Relaxed structures from a DFT study of interstitial N in SiC (F-43m); 3C polytype

They can include metastable forms, forms that only their symmetry keeps from distorting, and reference structures, such as a clean host or a free molecule. Many lattices were held, and may come from another functional. Learned potentials proposed many of the starting structures, and made any amorphous part.

A supercell with the defect (108 C, 1 N and 108 Si atoms, net moment 1 μB), relaxed in HSE06:
217
Lattice="0 13.0701 0 -13.0701 0 0 0 0 13.0701" pbc="T T T"
Si -13.067 0.001 0.003
Si -8.718 0.003 0.002
Si -10.892 2.183 0
Si -6.535 2.177 0
Si -2.173 2.18 0.005
Si -0.001 4.359 -0.001
Si -8.719 8.712 0.003
Si -4.355 8.715 0.001
Si 0.001 8.709 0.001
Si -10.894 10.891 0.002
Si -6.538 10.9 0.014
Si -2.173 10.888 0.003
Si -4.353 13.062 0.015
C -11.981 1.093 1.089
C -7.629 1.093 1.086
C -3.263 1.093 1.092
C -9.803 3.273 1.086
C -5.446 3.268 1.089
C -1.089 3.273 1.092
C -11.981 5.446 1.089
C -7.623 5.446 1.089
C -3.269 5.446 1.09
C -9.803 7.62 1.091
C -5.446 7.624 1.089
C -1.089 7.62 1.088
C -11.981 9.799 1.089
C -7.629 9.8 1.091
C -3.262 9.799 1.088
C -9.806 11.981 1.089
C -5.446 11.98 1.089
C -1.085 11.981 1.09
Si -10.894 0.001 2.176
Si -2.173 0.003 2.176
Si -8.719 2.18 2.173
Si -4.357 2.178 2.178
Si 0 2.182 2.178
Si -10.891 4.358 2.179
Si -6.535 4.355 2.18
Si -2.183 4.357 2.183
Si -8.711 6.534 2.181
Si -4.357 6.535 2.18
Si -0.004 6.534 2.181
Si -10.893 8.709 2.177
Si -6.536 8.715 2.178
Si -2.173 8.711 2.175
Si -13.068 10.89 2.176
Si -8.72 10.889 2.175
Si -4.354 10.899 2.164
Si -6.539 13.062 2.163
C -5.444 1.061 3.239
C -5.449 9.83 3.241
C -9.808 1.091 3.262
C -1.087 1.093 3.265
C -11.984 3.273 3.267
C -7.626 3.26 3.263
C -3.271 3.272 3.276
C -9.798 5.444 3.272
C -5.447 5.445 3.272
C -1.101 5.448 3.279
C -11.979 7.62 3.267
C -7.623 7.622 3.273
C -3.268 7.63 3.265
C -9.806 9.799 3.264
C -1.085 9.8 3.263
C -11.981 11.981 3.264
C -7.633 11.982 3.254
C -3.26 11.979 3.255
Si -6.542 2.125 4.314
Si -4.352 8.763 4.316
Si -6.54 10.903 4.343
Si -2.167 10.9 4.346
Si -8.725 13.061 4.345
Si -4.352 13.059 4.343
Si -13.068 0.003 4.352
Si -10.897 2.18 4.351
Si -2.178 2.177 4.357
Si -8.711 4.353 4.359
Si -4.377 4.351 4.37
Si -0.005 4.358 4.361
Si -10.889 6.534 4.359
Si -6.52 6.541 4.367
Si -2.193 6.541 4.371
Si -13.067 8.712 4.352
Si -8.715 8.716 4.354
Si -10.895 10.888 4.35
C -11.984 1.092 5.44
C -7.638 1.068 5.433
C -3.255 1.066 5.434
C -5.445 3.168 5.379
C -9.806 3.261 5.444
C -1.098 3.272 5.449
C -11.981 5.446 5.447
C -9.796 7.622 5.447
C -1.087 7.631 5.446
C -5.447 7.716 5.382
C -11.98 9.8 5.441
C -7.638 9.826 5.432
C -3.255 9.823 5.434
C -9.816 11.982 5.437
C -5.446 11.98 5.438
C -1.077 11.979 5.438
C -7.599 5.43 5.471
C -3.32 5.466 5.498
Si -8.755 2.127 6.528
Si -4.344 2.136 6.523
Si 0 2.177 6.535
Si -6.613 4.142 6.454
Si -10.89 4.356 6.535
Si -8.702 6.541 6.55
Si -0.002 6.535 6.536
Si -4.312 6.756 6.491
Si -10.892 8.715 6.534
Si -6.55 8.755 6.521
Si -2.138 8.764 6.53
Si -13.057 10.9 6.532
Si -8.728 10.903 6.53
Si -4.351 10.899 6.53
Si -10.907 13.062 6.531
Si -6.541 13.062 6.529
Si -2.165 13.059 6.531
Si -2.192 4.351 6.555
C -9.83 1.061 7.626
C -5.445 1.073 7.624
C -1.061 1.06 7.622
C -7.689 3.172 7.625
C -3.2 3.168 7.623
C -11.981 3.268 7.624
C -5.44 4.824 7.618
C -9.798 5.446 7.623
C -1.094 5.445 7.625
N -5.448 6.207 7.628
C -11.981 7.624 7.624
C -7.689 7.718 7.624
C -3.204 7.716 7.625
C -9.83 9.83 7.622
C -5.446 9.817 7.624
C -1.063 9.83 7.627
C -11.981 11.98 7.624
C -7.632 11.98 7.624
C -3.26 11.981 7.624
Si -6.546 2.138 8.725
Si -2.135 2.125 8.72
Si -10.891 2.178 8.714
Si -8.7 4.352 8.693
Si -0.001 4.355 8.714
Si -10.89 6.536 8.713
Si -2.189 6.541 8.698
Si 0.001 8.715 8.715
Si -8.755 8.765 8.719
Si -4.342 8.755 8.728
Si -10.906 10.9 8.716
Si -6.54 10.899 8.719
Si -2.164 10.903 8.718
Si -13.055 13.062 8.717
Si -8.727 13.06 8.718
Si -4.351 13.062 8.719
Si -4.275 4.142 8.791
Si -6.584 6.759 8.762
C -11.978 1.093 9.807
C -7.636 1.067 9.814
C -3.254 1.068 9.816
C -9.793 3.273 9.799
C -1.085 3.26 9.804
C -11.98 5.446 9.801
C -3.293 5.43 9.776
C -7.573 5.467 9.751
C -9.805 7.631 9.803
C -1.095 7.622 9.801
C -11.982 9.8 9.808
C -7.637 9.824 9.815
C -3.254 9.827 9.816
C -9.814 11.98 9.81
C -5.446 11.981 9.81
C -1.076 11.982 9.811
C -5.446 3.172 9.867
C -5.446 7.718 9.868
Si -10.894 0.003 10.897
Si -4.35 2.127 10.933
Si -13.065 2.18 10.897
Si -8.713 2.177 10.892
Si -10.887 4.358 10.887
Si -6.515 4.352 10.878
Si -2.181 4.353 10.889
Si -8.7 6.542 10.878
Si -4.372 6.541 10.88
Si -0.003 6.534 10.889
Si -10.895 8.712 10.897
Si -2.176 8.715 10.894
Si -6.541 8.765 10.934
Si -13.067 10.889 10.897
Si -8.725 10.9 10.903
Si -4.352 10.903 10.906
Si -6.539 13.06 10.905
Si -2.166 13.062 10.904
C -9.805 1.093 11.983
C -5.448 1.061 12.008
C -1.084 1.091 11.986
C -11.977 3.273 11.981
C -7.621 3.273 11.971
C -3.266 3.261 11.984
C -9.791 5.448 11.969
C -5.445 5.446 11.976
C -1.094 5.444 11.976
C -11.982 7.62 11.981
C -7.625 7.631 11.983
C -3.269 7.621 11.974
C -9.807 9.801 11.986
C -5.443 9.83 12.008
C -1.086 9.799 11.984
C -11.98 11.981 11.985
C -7.632 11.98 11.992
C -3.259 11.982 11.994
Si -8.709 4.358 13.065
Si -4.356 4.356 13.069
Si -10.889 6.534 13.067
Si -6.534 6.536 13.068
Si -2.181 6.534 13.067
